Relaxed structures from a DFT study of SiH2I adsorbed on Si-terminated tetragonal MoSi2(112) precovered with 19.4 Mo per nm²

They can include metastable forms and reference structures, such as a clean host or a free molecule. Learned potentials proposed many of the starting structures, and made any amorphous part.

A slab (H2IMo48Si61), relaxed in rev-vdW-DF2 with the first 48 atoms held:
112
Lattice="12.8556 0 0 -3.222 9.6417 0 0 0 27.5" pbc="T T F"
Si 3.178 3.18 6
Si 9.606 3.18 6
Si -0.039 6.394 6
Si 6.389 6.394 6
Si 3.172 9.608 6
Si 9.6 9.608 6
Si 5.609 2.397 6.673
Si 12.036 2.397 6.673
Si 2.392 5.611 6.673
Si 8.82 5.611 6.673
Si -0.825 8.825 6.673
Si 5.603 8.825 6.673
Mo 1.581 1.583 7.321
Mo 8.009 1.583 7.321
Mo 4.793 4.797 7.321
Mo 11.22 4.797 7.321
Mo 1.576 8.011 7.321
Mo 8.004 8.011 7.321
Si 3.982 0.769 7.968
Si 10.41 0.769 7.968
Si 0.765 3.983 7.968
Si 7.193 3.983 7.968
Si 3.977 7.197 7.968
Si 10.404 7.197 7.968
Si 3.196 3.199 8.641
Si 9.624 3.199 8.641
Si -0.02 6.413 8.641
Si 6.407 6.413 8.641
Si 3.191 9.627 8.641
Si 9.619 9.627 8.641
Mo 5.597 2.385 9.289
Mo 12.024 2.385 9.289
Mo 2.38 5.599 9.289
Mo 8.808 5.599 9.289
Mo -0.836 8.813 9.289
Mo 5.591 8.813 9.289
Si 1.57 1.571 9.937
Si 7.997 1.571 9.937
Si 4.781 4.785 9.937
Si 11.209 4.785 9.937
Si 1.564 7.999 9.937
Si 7.992 7.999 9.937
Si 4 0.787 10.609
Si 10.428 0.787 10.609
Si 0.784 4.001 10.609
Si 7.212 4.001 10.609
Si 3.995 7.215 10.609
Si 10.423 7.215 10.609
Mo 3.185 3.189 11.265
Mo 9.616 3.184 11.282
Mo -0.036 6.405 11.254
Mo 6.401 6.401 11.284
Mo 3.182 9.626 11.274
Mo 9.609 9.605 11.273
Si 5.595 2.39 11.934
Si 12.024 2.372 11.905
Si 2.374 5.607 11.9
Si 8.801 5.578 11.938
Si -0.848 8.805 11.912
Si 5.586 8.811 11.937
Si 1.581 8.034 12.512
Si 1.59 1.577 12.571
Si 8.02 1.602 12.614
Si 4.791 4.804 12.566
Si 11.236 4.781 12.572
Si 8.017 8.017 12.579
Mo 3.998 0.813 13.223
Mo 10.432 0.776 13.21
Mo 0.799 3.999 13.154
Mo 7.209 4.005 13.241
Mo 3.981 7.237 13.218
Mo 10.422 7.191 13.237
Si 6.442 0.011 13.933
Si 3.148 3.177 13.935
Si -0.045 6.413 13.925
Si 9.651 3.176 14.001
Si 6.412 6.405 13.953
Si 9.627 9.594 13.955
Si -0.657 2.405 14.533
Si 2.352 5.754 14.522
Si -0.83 8.792 14.558
Si 5.561 2.466 14.713
Si 8.927 5.588 14.677
Si 5.645 8.78 14.739
Mo 4.685 4.922 15.137
Mo 1.568 8.134 15.056
Mo 1.629 1.456 15.235
Mo 7.982 1.666 15.238
Mo -1.403 4.719 15.17
Mo 8.109 7.994 15.174
Mo 1.202 3.985 15.935
Mo 10.445 1.03 15.952
Mo 4.056 0.774 16.067
Mo 7.128 4.219 16.064
Mo -2.174 7.013 16.1
Mo 3.88 7.295 16.154
Mo 0.824 6.299 16.636
Mo 6.529 0.096 16.683
Mo 3.684 3.164 16.667
Mo 6.264 6.758 16.694
Mo 9.492 3.99 16.76
Mo 9.54 9.589 16.757
Mo -0.485 2.53 17.097
Mo -0.968 8.902 17.105
Mo 6.077 2.379 17.382
Mo 8.604 6.332 17.361
Mo 5.749 9.204 17.401
Mo 3.067 5.457 17.518
Si 10.168 1.977 18.186
H 9.319 3.363 18.56
H 11.561 2.34 18.928
I 9.084 0.453 20.09

A slab (H2IMo48Si61), relaxed in rev-vdW-DF2 with the first 48 atoms held:
112
Lattice="12.8556 0 0 -3.222 9.6417 0 0 0 27.5" pbc="T T F"
Si 3.178 3.18 6
Si 9.606 3.18 6
Si -0.039 6.394 6
Si 6.389 6.394 6
Si 3.172 9.608 6
Si 9.6 9.608 6
Si 5.609 2.397 6.673
Si 12.036 2.397 6.673
Si 2.392 5.611 6.673
Si 8.82 5.611 6.673
Si -0.825 8.825 6.673
Si 5.603 8.825 6.673
Mo 1.581 1.583 7.321
Mo 8.009 1.583 7.321
Mo 4.793 4.797 7.321
Mo 11.22 4.797 7.321
Mo 1.576 8.011 7.321
Mo 8.004 8.011 7.321
Si 3.982 0.769 7.968
Si 10.41 0.769 7.968
Si 0.765 3.983 7.968
Si 7.193 3.983 7.968
Si 3.977 7.197 7.968
Si 10.404 7.197 7.968
Si 3.196 3.199 8.641
Si 9.624 3.199 8.641
Si -0.02 6.413 8.641
Si 6.407 6.413 8.641
Si 3.191 9.627 8.641
Si 9.619 9.627 8.641
Mo 5.597 2.385 9.289
Mo 12.024 2.385 9.289
Mo 2.38 5.599 9.289
Mo 8.808 5.599 9.289
Mo -0.836 8.813 9.289
Mo 5.591 8.813 9.289
Si 1.57 1.571 9.937
Si 7.997 1.571 9.937
Si 4.781 4.785 9.937
Si 11.209 4.785 9.937
Si 1.564 7.999 9.937
Si 7.992 7.999 9.937
Si 4 0.787 10.609
Si 10.428 0.787 10.609
Si 0.784 4.001 10.609
Si 7.212 4.001 10.609
Si 3.995 7.215 10.609
Si 10.423 7.215 10.609
Mo 3.195 3.19 11.256
Mo 9.604 3.187 11.264
Mo -0.031 6.406 11.269
Mo 6.403 6.402 11.282
Mo 3.183 9.61 11.271
Mo 9.605 9.622 11.271
Si 5.607 2.381 11.909
Si 12 2.391 11.907
Si 2.392 5.591 11.92
Si 8.804 5.587 11.948
Si -0.845 8.805 11.912
Si 5.584 8.81 11.927
Si 1.589 1.611 12.534
Si 1.593 8.017 12.543
Si 8.004 1.587 12.6
Si 4.816 4.79 12.561
Si 11.199 4.799 12.561
Si 8.022 8.016 12.594
Mo 3.999 0.8 13.205
Mo 10.405 0.795 13.221
Mo 0.786 4.008 13.181
Mo 7.229 3.974 13.234
Mo 3.998 7.197 13.234
Mo 10.422 7.22 13.251
Si 12.799 0.054 13.869
Si 3.224 3.2 13.913
Si 0.025 6.35 13.852
Si 6.408 6.439 13.919
Si 3.166 9.597 13.939
Si 9.559 3.145 14.08
Si -0.771 2.449 14.54
Si -0.835 8.973 14.481
Si 5.588 2.338 14.586
Si 5.572 8.815 14.644
Si 2.444 5.612 14.66
Si 8.853 5.717 14.684
Mo 1.611 1.715 15.106
Mo 4.941 4.771 15.126
Mo 11.215 4.757 15.105
Mo 1.59 8.038 15.11
Mo 8.011 8.149 15.177
Mo 7.933 1.501 15.277
Mo 10.477 0.95 15.979
Mo 7.381 3.948 16.037
Mo 0.734 4.189 16.064
Mo -0.863 7.107 16.133
Mo 4.082 7.109 16.135
Mo 3.837 0.784 16.184
Mo -2.726 9.308 16.399
Mo 3.137 3.741 16.534
Mo 6.796 6.345 16.576
Mo 3.199 9.425 16.722
Mo 9.743 3.455 16.847
Mo -0.483 2.101 17.054
Mo 5.517 2.3 17.063
Mo 9.386 6.015 17.183
Mo 5.831 8.813 17.195
Mo 1.916 6.413 17.258
Mo -0.933 5.311 17.772
Mo 0.442 8.391 17.871
Si -1.974 7.79 18.348
H 10.093 4.651 18.38
H 1.805 7.485 18.801
I 7.212 7.208 19.15

A slab (H2IMo48Si61), relaxed in rev-vdW-DF2 with the first 48 atoms held:
112
Lattice="12.8556 0 0 -3.222 9.6417 0 0 0 27.5" pbc="T T F"
Si 3.178 3.18 6
Si 9.606 3.18 6
Si -0.039 6.394 6
Si 6.389 6.394 6
Si 3.172 9.608 6
Si 9.6 9.608 6
Si 5.609 2.397 6.673
Si 12.036 2.397 6.673
Si 2.392 5.611 6.673
Si 8.82 5.611 6.673
Si -0.825 8.825 6.673
Si 5.603 8.825 6.673
Mo 1.581 1.583 7.321
Mo 8.009 1.583 7.321
Mo 4.793 4.797 7.321
Mo 11.22 4.797 7.321
Mo 1.576 8.011 7.321
Mo 8.004 8.011 7.321
Si 3.982 0.769 7.968
Si 10.41 0.769 7.968
Si 0.765 3.983 7.968
Si 7.193 3.983 7.968
Si 3.977 7.197 7.968
Si 10.404 7.197 7.968
Si 3.196 3.199 8.641
Si 9.624 3.199 8.641
Si -0.02 6.413 8.641
Si 6.407 6.413 8.641
Si 3.191 9.627 8.641
Si 9.619 9.627 8.641
Mo 5.597 2.385 9.289
Mo 12.024 2.385 9.289
Mo 2.38 5.599 9.289
Mo 8.808 5.599 9.289
Mo -0.836 8.813 9.289
Mo 5.591 8.813 9.289
Si 1.57 1.571 9.937
Si 7.997 1.571 9.937
Si 4.781 4.785 9.937
Si 11.209 4.785 9.937
Si 1.564 7.999 9.937
Si 7.992 7.999 9.937
Si 4 0.787 10.609
Si 10.428 0.787 10.609
Si 0.784 4.001 10.609
Si 7.212 4.001 10.609
Si 3.995 7.215 10.609
Si 10.423 7.215 10.609
Mo 3.186 3.188 11.278
Mo 9.611 3.188 11.264
Mo -0.024 6.405 11.302
Mo 6.392 6.401 11.26
Mo 3.184 9.605 11.275
Mo 9.607 9.624 11.273
Si 5.601 2.374 11.893
Si 12.009 2.386 11.939
Si 2.373 5.585 11.946
Si 8.807 5.604 11.906
Si -0.843 8.814 11.938
Si 5.586 8.804 11.913
Si 8.007 8.026 12.523
Si 1.579 1.611 12.594
Si 8.029 1.571 12.574
Si 4.809 4.78 12.566
Si 11.214 4.803 12.569
Si 1.596 8.025 12.588
Mo 4.009 0.783 13.207
Mo 10.416 0.803 13.225
Mo 0.772 4.012 13.245
Mo 7.239 3.994 13.168
Mo 4.001 7.191 13.244
Mo 10.407 7.229 13.223
Si 12.847 0.007 13.909
Si 6.387 6.402 13.918
Si 3.219 9.602 13.918
Si 3.209 3.201 13.953
Si 9.574 3.162 13.959
Si -0.025 6.419 13.97
Si 5.785 2.373 14.488
Si 8.787 5.7 14.574
Si 5.601 8.777 14.568
Si 11.955 2.433 14.734
Si 2.499 5.648 14.721
Si -0.812 8.879 14.717
Mo 5.007 4.692 15.143
Mo 11.126 4.882 15.133
Mo 8.002 8.113 15.07
Mo 1.516 1.7 15.191
Mo 1.647 8.156 15.202
Mo 8.055 1.438 15.26
Mo 3.947 1.306 15.938
Mo 7.554 3.917 15.976
Mo 0.749 4.237 16.001
Mo 10.477 0.771 16.112
Mo 4.221 6.988 16.137
Mo 10.341 7.297 16.104
Mo 7.143 6.281 16.579
Mo -0.129 6.732 16.64
Mo 0.099 0.079 16.663
Mo 10.1 3.162 16.706
Mo 3.092 3.924 16.685
Mo 3.109 9.524 16.739
Mo 5.83 2.436 17.045
Mo 5.537 8.784 17.105
Mo -0.504 9.209 17.275
Mo -0.256 2.397 17.446
Mo 9.454 5.456 17.443
Mo 2.128 6.298 17.398
H 2.517 0.56 18.944
Si 0.895 0.604 18.952
I 1.723 4.138 19.243
H 0.665 0.054 20.332

A slab (H2IMo48Si61), relaxed in rev-vdW-DF2 with the first 48 atoms held:
112
Lattice="12.8556 0 0 -3.222 9.6417 0 0 0 27.5" pbc="T T F"
Si 3.178 3.18 6
Si 9.606 3.18 6
Si -0.039 6.394 6
Si 6.389 6.394 6
Si 3.172 9.608 6
Si 9.6 9.608 6
Si 5.609 2.397 6.673
Si 12.036 2.397 6.673
Si 2.392 5.611 6.673
Si 8.82 5.611 6.673
Si -0.825 8.825 6.673
Si 5.603 8.825 6.673
Mo 1.581 1.583 7.321
Mo 8.009 1.583 7.321
Mo 4.793 4.797 7.321
Mo 11.22 4.797 7.321
Mo 1.576 8.011 7.321
Mo 8.004 8.011 7.321
Si 3.982 0.769 7.968
Si 10.41 0.769 7.968
Si 0.765 3.983 7.968
Si 7.193 3.983 7.968
Si 3.977 7.197 7.968
Si 10.404 7.197 7.968
Si 3.196 3.199 8.641
Si 9.624 3.199 8.641
Si -0.02 6.413 8.641
Si 6.407 6.413 8.641
Si 3.191 9.627 8.641
Si 9.619 9.627 8.641
Mo 5.597 2.385 9.289
Mo 12.024 2.385 9.289
Mo 2.38 5.599 9.289
Mo 8.808 5.599 9.289
Mo -0.836 8.813 9.289
Mo 5.591 8.813 9.289
Si 1.57 1.571 9.937
Si 7.997 1.571 9.937
Si 4.781 4.785 9.937
Si 11.209 4.785 9.937
Si 1.564 7.999 9.937
Si 7.992 7.999 9.937
Si 4 0.787 10.609
Si 10.428 0.787 10.609
Si 0.784 4.001 10.609
Si 7.212 4.001 10.609
Si 3.995 7.215 10.609
Si 10.423 7.215 10.609
Mo 3.187 3.183 11.279
Mo 9.611 3.187 11.266
Mo -0.027 6.406 11.297
Mo 6.391 6.405 11.256
Mo 3.181 9.602 11.282
Mo 9.608 9.623 11.27
Si 5.601 2.373 11.888
Si 12.012 2.385 11.936
Si 2.367 5.585 11.941
Si 8.806 5.606 11.902
Si -0.837 8.813 11.932
Si 5.583 8.804 11.913
Si 8.013 8.032 12.519
Si 1.571 1.608 12.6
Si 8.021 1.569 12.578
Si 4.808 4.778 12.559
Si 11.216 4.809 12.568
Si 1.588 8.023 12.592
Mo 4.012 0.795 13.218
Mo 10.421 0.806 13.227
Mo 0.768 4.009 13.227
Mo 7.232 3.998 13.157
Mo 3.996 7.187 13.241
Mo 10.414 7.24 13.234
Si -0.003 0.008 13.934
Si 6.397 6.422 13.906
Si 3.19 3.2 13.971
Si 9.568 3.167 13.955
Si -0.017 6.418 14.026
Si 3.195 9.567 13.957
Si 5.796 2.378 14.477
Si 8.776 5.724 14.537
Si -0.797 8.85 14.629
Si 5.589 8.776 14.576
Si 11.95 2.444 14.697
Si 2.502 5.634 14.683
Mo 5.029 4.714 15.135
Mo 11.106 4.906 15.13
Mo 8.002 8.129 15.073
Mo 1.511 1.645 15.218
Mo 1.629 8.052 15.246
Mo 8.046 1.435 15.251
Mo 3.956 1.3 15.922
Mo 7.608 3.956 15.96
Mo 0.768 4.213 15.994
Mo 10.471 0.758 16.102
Mo 4.253 6.97 16.123
Mo 10.271 7.294 16.17
Mo 7.236 6.296 16.62
Mo 0.09 0.088 16.749
Mo 10.12 3.145 16.687
Mo 3.207 3.932 16.715
Mo 3.063 9.553 16.765
Mo -0.203 6.489 16.868
Mo 5.842 2.462 17.014
Mo 5.422 8.829 17.114
Mo -0.425 8.956 17.073
Mo -0.348 2.361 17.413
Mo 9.494 5.464 17.526
Mo 2.15 6.359 17.471
Si 1.379 4.033 18.405
H 2.813 3.225 18.497
H 0.46 2.888 19.157
I 1.789 5.905 20.273

A slab (Mo48Si60), relaxed in rev-vdW-DF2 with the first 48 atoms held:
108
Lattice="12.8556 0 0 -3.222 9.6417 0 0 0 27.5" pbc="T T F"
Si 3.178 3.18 6
Si 9.606 3.18 6
Si -0.039 6.394 6
Si 6.389 6.394 6
Si 3.172 9.608 6
Si 9.6 9.608 6
Si 5.609 2.397 6.673
Si 12.036 2.397 6.673
Si 2.392 5.611 6.673
Si 8.82 5.611 6.673
Si -0.825 8.825 6.673
Si 5.603 8.825 6.673
Mo 1.581 1.583 7.321
Mo 8.009 1.583 7.321
Mo 4.793 4.797 7.321
Mo 11.22 4.797 7.321
Mo 1.576 8.011 7.321
Mo 8.004 8.011 7.321
Si 3.982 0.769 7.968
Si 10.41 0.769 7.968
Si 0.765 3.983 7.968
Si 7.193 3.983 7.968
Si 3.977 7.197 7.968
Si 10.404 7.197 7.968
Si 3.196 3.199 8.641
Si 9.624 3.199 8.641
Si -0.02 6.413 8.641
Si 6.407 6.413 8.641
Si 3.191 9.627 8.641
Si 9.619 9.627 8.641
Mo 5.597 2.385 9.289
Mo 12.024 2.385 9.289
Mo 2.38 5.599 9.289
Mo 8.808 5.599 9.289
Mo -0.836 8.813 9.289
Mo 5.591 8.813 9.289
Si 1.57 1.571 9.937
Si 7.997 1.571 9.937
Si 4.781 4.785 9.937
Si 11.209 4.785 9.937
Si 1.564 7.999 9.937
Si 7.992 7.999 9.937
Si 4 0.787 10.609
Si 10.428 0.787 10.609
Si 0.784 4.001 10.609
Si 7.212 4.001 10.609
Si 3.995 7.215 10.609
Si 10.423 7.215 10.609
Mo 3.183 3.188 11.27
Mo 9.612 3.183 11.276
Mo -0.037 6.402 11.258
Mo 6.403 6.405 11.296
Mo 3.179 9.625 11.274
Mo 9.613 9.602 11.28
Si 5.587 2.39 11.935
Si 12.03 2.372 11.888
Si 2.375 5.607 11.903
Si 8.799 5.586 11.94
Si -0.845 8.8 11.912
Si 5.594 8.814 11.93
Si 1.584 8.027 12.52
Si 1.598 1.566 12.577
Si 8.007 1.606 12.593
Si 4.793 4.812 12.562
Si 11.23 4.776 12.566
Si 8.023 8.023 12.59
Mo 4 0.805 13.229
Mo 10.444 0.791 13.211
Mo 0.799 3.998 13.164
Mo 7.203 4.019 13.247
Mo 3.985 7.242 13.226
Mo 10.426 7.183 13.237
Si 6.427 0.003 13.93
Si -0.044 6.395 13.931
Si 3.139 3.175 13.954
Si 9.613 3.188 13.951
Si 6.408 6.433 14.003
Si 9.633 9.564 13.953
Si -0.621 2.363 14.475
Si 2.352 5.716 14.541
Si -0.829 8.78 14.555
Si 5.629 8.861 14.623
Si 5.546 2.469 14.687
Si 8.894 5.605 14.702
Mo 4.703 4.918 15.116
Mo 1.578 8.119 15.073
Mo 1.631 1.433 15.241
Mo 7.928 1.653 15.225
Mo -1.44 4.675 15.16
Mo 8.054 8.061 15.235
Mo 10.388 1.364 15.939
Mo 1.188 3.941 15.968
Mo 4.052 0.754 16.075
Mo 7.2 4.125 16.091
Mo -2.133 6.984 16.089
Mo 3.862 7.263 16.167
Mo 0.829 6.271 16.634
Mo 6.556 0.014 16.728
Mo 3.745 3.148 16.651
Mo 9.561 3.962 16.72
Mo 6.251 6.498 16.825
Mo 9.514 9.55 16.761
Mo -0.556 2.426 17.027
Mo -0.972 8.829 17.099
Mo 6.013 8.957 17.066
Mo 8.591 6.327 17.333
Mo 6.093 2.249 17.377
Mo 3.079 5.437 17.533
